Relaxed surfaces of Ta8N9 (P63/mcm)

Miller indices refer to the conventional cell with roughly a = 5.2 Å, c = 16.2 Å. A slab's termination, or an adsorbate's site, needn't be the most stable one. Unless it was free, the lattice is the bulk crystal's, which may come from another functional.

A (11-20) slab (72 N and 64 Ta atoms), relaxed in r2SCAN:
136
Lattice="8.9264 0 0 0 16.1133 0 0 0 26.0882" pbc="T T F"
Ta 3 10.687 7.607
Ta 5.926 10.687 7.607
Ta 3 13.482 7.607
Ta 5.926 13.482 7.607
Ta 0 10.616 7.696
Ta 0 13.554 7.696
N 4.463 9.279 8.244
N 4.463 14.891 8.244
N 1.544 9.357 8.315
N 7.383 9.357 8.315
N 1.544 14.813 8.315
N 7.383 14.813 8.315
N 1.503 12.085 8.449
N 7.423 12.085 8.449
N 4.463 12.085 8.472
Ta 2.937 8.159 9.282
Ta 5.99 8.159 9.282
Ta 2.937 16.011 9.282
Ta 5.99 16.011 9.282
N 4.463 1.281 9.812
N 4.463 6.776 9.812
N 1.544 1.257 10.001
N 7.382 1.257 10.001
N 1.544 6.8 10.001
N 7.382 6.8 10.001
Ta 4.463 10.646 10.131
Ta 1.457 10.664 10.107
Ta 7.469 10.664 10.107
Ta 1.457 13.505 10.107
Ta 4.463 13.524 10.131
Ta 7.469 13.505 10.107
N 1.514 4.028 10.208
N 4.463 4.028 10.206
N 7.413 4.028 10.208
Ta 0 2.58 10.742
Ta 0 5.476 10.742
Ta 2.999 2.615 10.81
Ta 5.928 2.615 10.81
Ta 2.999 5.442 10.81
Ta 5.928 5.442 10.81
N 2.966 9.338 10.916
N 5.961 9.338 10.916
N 2.966 14.832 10.916
N 5.961 14.832 10.916
N 0 9.33 10.98
N 0 12.085 11.015
N 2.97 12.085 10.963
N 5.956 12.085 10.963
N 0 14.84 10.98
Ta 1.481 0.038 11.735
Ta 7.446 0.038 11.735
Ta 1.481 8.019 11.735
Ta 7.446 8.019 11.735
N 0 1.312 12.526
N 0 6.744 12.526
N 2.958 1.267 12.568
N 5.968 1.267 12.568
N 0 4.028 12.553
N 2.947 4.028 12.572
N 5.98 4.028 12.572
N 2.958 6.79 12.568
N 5.968 6.79 12.568
Ta 0 10.64 12.73
Ta 3.001 10.649 12.679
Ta 5.926 10.649 12.679
Ta 0 13.53 12.73
Ta 3.001 13.521 12.679
Ta 5.926 13.521 12.679
Ta 1.463 2.592 13.409
Ta 4.463 2.583 13.358
Ta 7.464 2.592 13.409
Ta 1.463 5.464 13.409
Ta 4.463 5.474 13.358
Ta 7.464 5.464 13.409
N 1.505 9.323 13.52
N 7.422 9.323 13.52
N 1.517 12.085 13.517
N 4.463 12.085 13.535
N 7.41 12.085 13.517
N 1.505 14.847 13.52
N 7.422 14.847 13.52
N 4.463 9.369 13.562
N 4.463 14.801 13.562
Ta 2.983 8.095 14.354
Ta 5.944 8.095 14.354
Ta 2.983 16.075 14.354
Ta 5.944 16.075 14.354
N 4.463 1.273 15.108
N 1.493 4.028 15.125
N 4.463 4.028 15.073
N 7.433 4.028 15.125
N 4.463 6.783 15.108
N 1.497 1.281 15.172
N 7.429 1.281 15.172
N 1.497 6.775 15.172
N 7.429 6.775 15.172
Ta 4.463 10.637 15.347
Ta 1.464 10.672 15.278
Ta 7.462 10.672 15.278
Ta 1.464 13.498 15.278
Ta 4.463 13.533 15.347
Ta 7.462 13.498 15.278
N 0 12.085 15.882
N 2.95 12.085 15.88
N 5.977 12.085 15.88
Ta 0 2.589 15.957
Ta 3.006 2.608 15.981
Ta 5.92 2.608 15.981
Ta 3.006 5.449 15.981
Ta 5.92 5.449 15.981
Ta 0 5.467 15.957
N 2.919 9.314 16.087
N 6.008 9.314 16.087
N 2.919 14.856 16.087
N 6.008 14.856 16.087
N 0 9.337 16.277
N 0 14.833 16.277
Ta 1.527 0.102 16.806
Ta 7.4 0.102 16.806
Ta 1.527 7.954 16.806
Ta 7.4 7.954 16.806
N 0 4.028 17.617
N 2.96 4.028 17.639
N 5.967 4.028 17.639
N 0 1.222 17.844
N 2.919 1.3 17.774
N 6.007 1.3 17.774
N 0 6.835 17.844
N 2.919 6.756 17.774
N 6.007 6.756 17.774
Ta 4.463 2.56 18.393
Ta 4.463 5.497 18.393
Ta 1.463 2.631 18.481
Ta 7.463 2.631 18.481
Ta 1.463 5.426 18.481
Ta 7.463 5.426 18.481

A (11-20) slab with H added as an adsorbate (1 H, 72 N and 64 Ta atoms), relaxed in r2SCAN with the first 68 atoms held:
137
Lattice="8.9264 0 0 0 16.1133 0 0 0 26.0882" pbc="T T F"
Ta 0 10.616 6.446
Ta 3 10.687 6.357
Ta 5.926 10.687 6.357
Ta 3 13.482 6.357
Ta 5.926 13.482 6.357
Ta 0 13.554 6.446
N 4.463 9.279 6.994
N 4.463 14.891 6.994
N 1.544 9.357 7.065
N 7.383 9.357 7.065
N 1.544 14.813 7.065
N 7.383 14.813 7.065
N 1.503 12.085 7.199
N 4.463 12.085 7.222
N 7.423 12.085 7.199
Ta 2.937 8.159 8.032
Ta 5.99 8.159 8.032
Ta 2.937 16.011 8.032
Ta 5.99 16.011 8.032
N 4.463 1.281 8.562
N 4.463 6.776 8.562
N 1.544 1.257 8.751
N 7.382 1.257 8.751
N 1.544 6.8 8.751
N 7.382 6.8 8.751
Ta 4.463 10.646 8.881
Ta 1.457 10.664 8.857
Ta 7.469 10.664 8.857
Ta 1.457 13.505 8.857
Ta 4.463 13.524 8.881
Ta 7.469 13.505 8.857
N 1.514 4.028 8.958
N 4.463 4.028 8.956
N 7.413 4.028 8.958
Ta 0 2.58 9.492
Ta 0 5.476 9.492
Ta 2.999 2.615 9.56
Ta 5.928 2.615 9.56
Ta 2.999 5.442 9.56
Ta 5.928 5.442 9.56
N 0 9.33 9.73
N 2.966 9.338 9.666
N 5.961 9.338 9.666
N 2.97 12.085 9.713
N 5.956 12.085 9.713
N 0 14.84 9.73
N 2.966 14.832 9.666
N 5.961 14.832 9.666
N 0 12.085 9.765
Ta 1.481 0.038 10.485
Ta 7.446 0.038 10.485
Ta 1.481 8.019 10.485
Ta 7.446 8.019 10.485
N 0 1.312 11.276
N 2.958 1.267 11.318
N 5.968 1.267 11.318
N 0 4.028 11.303
N 2.947 4.028 11.322
N 5.98 4.028 11.322
N 0 6.744 11.276
N 2.958 6.79 11.318
N 5.968 6.79 11.318
Ta 3.001 10.649 11.429
Ta 5.926 10.649 11.429
Ta 3.001 13.521 11.429
Ta 5.926 13.521 11.429
Ta 0 10.64 11.48
Ta 0 13.53 11.48
Ta 4.466 2.584 12.11
Ta 4.466 5.473 12.11
Ta 1.462 2.593 12.16
Ta 7.464 2.591 12.163
Ta 1.462 5.464 12.16
Ta 7.464 5.465 12.163
N 1.506 9.323 12.269
N 7.422 9.325 12.271
N 4.466 9.368 12.312
N 1.517 12.085 12.266
N 4.463 12.085 12.284
N 7.411 12.085 12.265
N 1.506 14.847 12.269
N 4.466 14.802 12.313
N 7.422 14.845 12.271
Ta 2.992 8.097 13.089
Ta 5.956 8.092 13.12
Ta 2.992 16.073 13.089
Ta 5.956 16.078 13.121
N 4.471 4.028 13.827
N 1.498 1.276 13.92
N 4.47 1.274 13.858
N 7.435 1.29 13.927
N 1.494 4.029 13.878
N 7.435 4.028 13.885
N 1.498 6.781 13.92
N 4.471 6.783 13.858
N 7.435 6.767 13.927
Ta 1.466 10.672 14.025
Ta 7.463 10.674 14.028
Ta 1.466 13.498 14.025
Ta 7.463 13.497 14.028
Ta 4.466 10.638 14.096
Ta 4.466 13.532 14.096
N 0 12.085 14.631
N 2.951 12.085 14.63
N 5.977 12.085 14.628
Ta 0 2.59 14.715
Ta 3.008 2.605 14.72
Ta 5.929 2.608 14.745
Ta 5.929 5.448 14.745
Ta 0 5.467 14.715
Ta 3.008 5.452 14.72
N 2.912 9.306 14.824
N 5.997 9.328 14.848
N 5.997 14.842 14.848
N 2.912 14.864 14.825
N 8.925 9.343 15.025
N 8.925 14.828 15.026
Ta 7.392 0.083 15.548
Ta 7.392 7.974 15.547
Ta 1.516 0.105 15.553
Ta 1.516 7.952 15.553
N 0.018 4.029 16.383
N 2.973 4.029 16.398
N 5.958 4.028 16.418
N 2.942 1.28 16.489
N 6.025 1.299 16.537
N 2.942 6.777 16.489
N 6.026 6.758 16.537
N 0.007 1.232 16.581
N 0.008 6.825 16.581
Ta 4.434 2.534 17.135
Ta 4.435 5.523 17.134
Ta 1.506 2.615 17.232
Ta 1.506 5.442 17.231
Ta 7.479 2.64 17.255
Ta 7.48 5.418 17.256
H 7.44 4.029 18.57

A (11-20) slab with N added as an adsorbate (73 N and 64 Ta atoms), relaxed in r2SCAN with the first 68 atoms held:
137
Lattice="8.9264 0 0 0 16.1133 0 0 0 26.0882" pbc="T T F"
Ta 0 10.616 6.446
Ta 3 10.687 6.357
Ta 5.926 10.687 6.357
Ta 3 13.482 6.357
Ta 5.926 13.482 6.357
Ta 0 13.554 6.446
N 4.463 9.279 6.994
N 4.463 14.891 6.994
N 1.544 9.357 7.065
N 7.383 9.357 7.065
N 1.544 14.813 7.065
N 7.383 14.813 7.065
N 1.503 12.085 7.199
N 4.463 12.085 7.222
N 7.423 12.085 7.199
Ta 2.937 8.159 8.032
Ta 5.99 8.159 8.032
Ta 2.937 16.011 8.032
Ta 5.99 16.011 8.032
N 4.463 1.281 8.562
N 4.463 6.776 8.562
N 1.544 1.257 8.751
N 7.382 1.257 8.751
N 1.544 6.8 8.751
N 7.382 6.8 8.751
Ta 4.463 10.646 8.881
Ta 1.457 10.664 8.857
Ta 7.469 10.664 8.857
Ta 1.457 13.505 8.857
Ta 4.463 13.524 8.881
Ta 7.469 13.505 8.857
N 1.514 4.028 8.958
N 4.463 4.028 8.956
N 7.413 4.028 8.958
Ta 0 2.58 9.492
Ta 0 5.476 9.492
Ta 2.999 2.615 9.56
Ta 5.928 2.615 9.56
Ta 2.999 5.442 9.56
Ta 5.928 5.442 9.56
N 0 9.33 9.73
N 2.966 9.338 9.666
N 5.961 9.338 9.666
N 2.97 12.085 9.713
N 5.956 12.085 9.713
N 0 14.84 9.73
N 2.966 14.832 9.666
N 5.961 14.832 9.666
N 0 12.085 9.765
Ta 1.481 0.038 10.485
Ta 7.446 0.038 10.485
Ta 1.481 8.019 10.485
Ta 7.446 8.019 10.485
N 0 1.312 11.276
N 2.958 1.267 11.318
N 5.968 1.267 11.318
N 0 4.028 11.303
N 2.947 4.028 11.322
N 5.98 4.028 11.322
N 0 6.744 11.276
N 2.958 6.79 11.318
N 5.968 6.79 11.318
Ta 3.001 10.649 11.429
Ta 5.926 10.649 11.429
Ta 3.001 13.521 11.429
Ta 5.926 13.521 11.429
Ta 0 10.64 11.48
Ta 0 13.53 11.48
Ta 4.463 2.583 12.114
Ta 4.463 5.473 12.114
Ta 1.467 2.591 12.152
Ta 7.459 2.591 12.152
Ta 1.467 5.466 12.152
Ta 7.459 5.466 12.152
N 1.503 9.326 12.272
N 7.423 9.326 12.272
N 4.463 9.37 12.307
N 1.515 12.085 12.267
N 4.463 12.085 12.288
N 7.411 12.085 12.267
N 1.503 14.844 12.272
N 4.463 14.799 12.307
N 7.423 14.844 12.272
Ta 2.984 8.094 13.099
Ta 5.943 8.094 13.099
Ta 2.984 16.076 13.099
Ta 5.943 16.076 13.099
N 4.463 4.028 13.837
N 1.505 1.269 13.918
N 4.463 1.271 13.866
N 7.422 1.269 13.918
N 1.498 4.028 13.853
N 7.428 4.028 13.853
N 1.505 6.788 13.918
N 4.463 6.786 13.866
N 7.422 6.788 13.918
Ta 1.463 10.669 14.033
Ta 7.464 10.669 14.033
Ta 1.463 13.501 14.033
Ta 7.464 13.501 14.033
Ta 4.463 10.636 14.098
Ta 4.463 13.534 14.098
Ta 0 2.578 14.645
Ta 0 5.479 14.645
N 0 12.085 14.634
N 2.948 12.085 14.633
N 5.978 12.085 14.633
Ta 2.995 2.61 14.745
Ta 5.932 2.61 14.745
Ta 2.995 5.446 14.745
Ta 5.932 5.446 14.745
N 2.923 9.314 14.854
N 6.004 9.314 14.854
N 2.923 14.855 14.854
N 6.004 14.855 14.854
N 0 9.33 15.043
N 0 14.84 15.043
Ta 1.555 0.094 15.56
Ta 7.372 0.094 15.56
Ta 1.555 7.963 15.56
Ta 7.372 7.963 15.56
N 0 4.028 16.16
N 2.915 4.028 16.411
N 6.012 4.028 16.411
N 0 1.254 16.57
N 2.895 1.308 16.556
N 6.031 1.308 16.556
N 2.895 6.749 16.556
N 6.031 6.749 16.556
N 0 6.802 16.57
Ta 4.463 2.54 17.133
Ta 4.463 5.516 17.133
Ta 1.373 2.697 17.256
Ta 7.554 2.697 17.256
Ta 1.373 5.36 17.256
Ta 7.554 5.36 17.256
N 0 4.028 18.437

A (11-20) slab with N added as an adsorbate (73 N and 64 Ta atoms), relaxed in r2SCAN with the first 68 atoms held:
137
Lattice="8.9264 0 0 0 16.1133 0 0 0 26.0882" pbc="T T F"
Ta 0 10.616 6.446
Ta 3 10.687 6.357
Ta 5.926 10.687 6.357
Ta 3 13.482 6.357
Ta 5.926 13.482 6.357
Ta 0 13.554 6.446
N 4.463 9.279 6.994
N 4.463 14.891 6.994
N 1.544 9.357 7.065
N 7.383 9.357 7.065
N 1.544 14.813 7.065
N 7.383 14.813 7.065
N 1.503 12.085 7.199
N 4.463 12.085 7.222
N 7.423 12.085 7.199
Ta 2.937 8.159 8.032
Ta 5.99 8.159 8.032
Ta 2.937 16.011 8.032
Ta 5.99 16.011 8.032
N 4.463 1.281 8.562
N 4.463 6.776 8.562
N 1.544 1.257 8.751
N 7.382 1.257 8.751
N 1.544 6.8 8.751
N 7.382 6.8 8.751
Ta 4.463 10.646 8.881
Ta 1.457 10.664 8.857
Ta 7.469 10.664 8.857
Ta 1.457 13.505 8.857
Ta 4.463 13.524 8.881
Ta 7.469 13.505 8.857
N 1.514 4.028 8.958
N 4.463 4.028 8.956
N 7.413 4.028 8.958
Ta 0 2.58 9.492
Ta 0 5.476 9.492
Ta 2.999 2.615 9.56
Ta 5.928 2.615 9.56
Ta 2.999 5.442 9.56
Ta 5.928 5.442 9.56
N 0 9.33 9.73
N 2.966 9.338 9.666
N 5.961 9.338 9.666
N 2.97 12.085 9.713
N 5.956 12.085 9.713
N 0 14.84 9.73
N 2.966 14.832 9.666
N 5.961 14.832 9.666
N 0 12.085 9.765
Ta 1.481 0.038 10.485
Ta 7.446 0.038 10.485
Ta 1.481 8.019 10.485
Ta 7.446 8.019 10.485
N 0 1.312 11.276
N 2.958 1.267 11.318
N 5.968 1.267 11.318
N 0 4.028 11.303
N 2.947 4.028 11.322
N 5.98 4.028 11.322
N 0 6.744 11.276
N 2.958 6.79 11.318
N 5.968 6.79 11.318
Ta 3.001 10.649 11.429
Ta 5.926 10.649 11.429
Ta 3.001 13.521 11.429
Ta 5.926 13.521 11.429
Ta 0 10.64 11.48
Ta 0 13.53 11.48
Ta 4.459 2.582 12.109
Ta 4.459 5.474 12.109
Ta 1.463 2.59 12.162
Ta 7.467 2.593 12.162
Ta 1.463 5.466 12.162
Ta 7.467 5.463 12.162
N 1.501 9.325 12.276
N 7.421 9.324 12.267
N 4.451 9.365 12.313
N 1.514 12.085 12.269
N 4.466 12.085 12.289
N 7.407 12.085 12.268
N 1.501 14.845 12.276
N 4.451 14.805 12.313
N 7.421 14.846 12.267
Ta 2.95 8.092 13.144
Ta 5.917 8.103 13.059
Ta 2.95 16.078 13.144
Ta 5.917 16.067 13.059
N 4.447 4.028 13.815
N 1.491 1.289 13.926
N 4.448 1.272 13.853
N 7.431 1.256 13.915
N 1.495 4.028 13.879
N 7.43 4.028 13.872
N 1.491 6.767 13.926
N 4.448 6.784 13.853
N 7.431 6.801 13.915
Ta 1.46 10.67 14.032
Ta 7.459 10.669 14.024
Ta 1.46 13.5 14.032
Ta 7.459 13.501 14.024
Ta 4.453 10.644 14.097
Ta 4.453 13.526 14.097
N 2.948 12.085 14.628
N 5.97 12.085 14.639
N 8.922 12.085 14.635
Ta 0.014 2.585 14.713
Ta 2.988 2.609 14.745
Ta 5.918 2.604 14.706
Ta 2.988 5.447 14.745
Ta 0.014 5.471 14.713
Ta 5.918 5.452 14.706
N 6.021 9.284 14.816
N 6.021 14.886 14.816
N 2.922 9.328 14.851
N 2.922 14.842 14.851
N 8.921 9.335 15.024
N 8.921 14.834 15.024
Ta 7.417 0.107 15.547
Ta 7.417 7.949 15.547
Ta 1.528 0.113 15.583
Ta 1.528 7.944 15.583
N 2.937 4.028 16.39
N 5.931 4.028 16.38
N 8.906 4.028 16.364
N 5.965 1.287 16.465
N 5.965 6.769 16.465
N 8.908 1.23 16.618
N 2.903 1.299 16.573
N 2.903 6.758 16.573
N 8.908 6.827 16.618
Ta 4.493 2.527 17.121
Ta 4.493 5.529 17.121
Ta 7.395 2.616 17.197
Ta 7.395 5.441 17.197
Ta 1.433 2.688 17.355
Ta 1.433 5.369 17.355
N 1.443 4.028 18.783
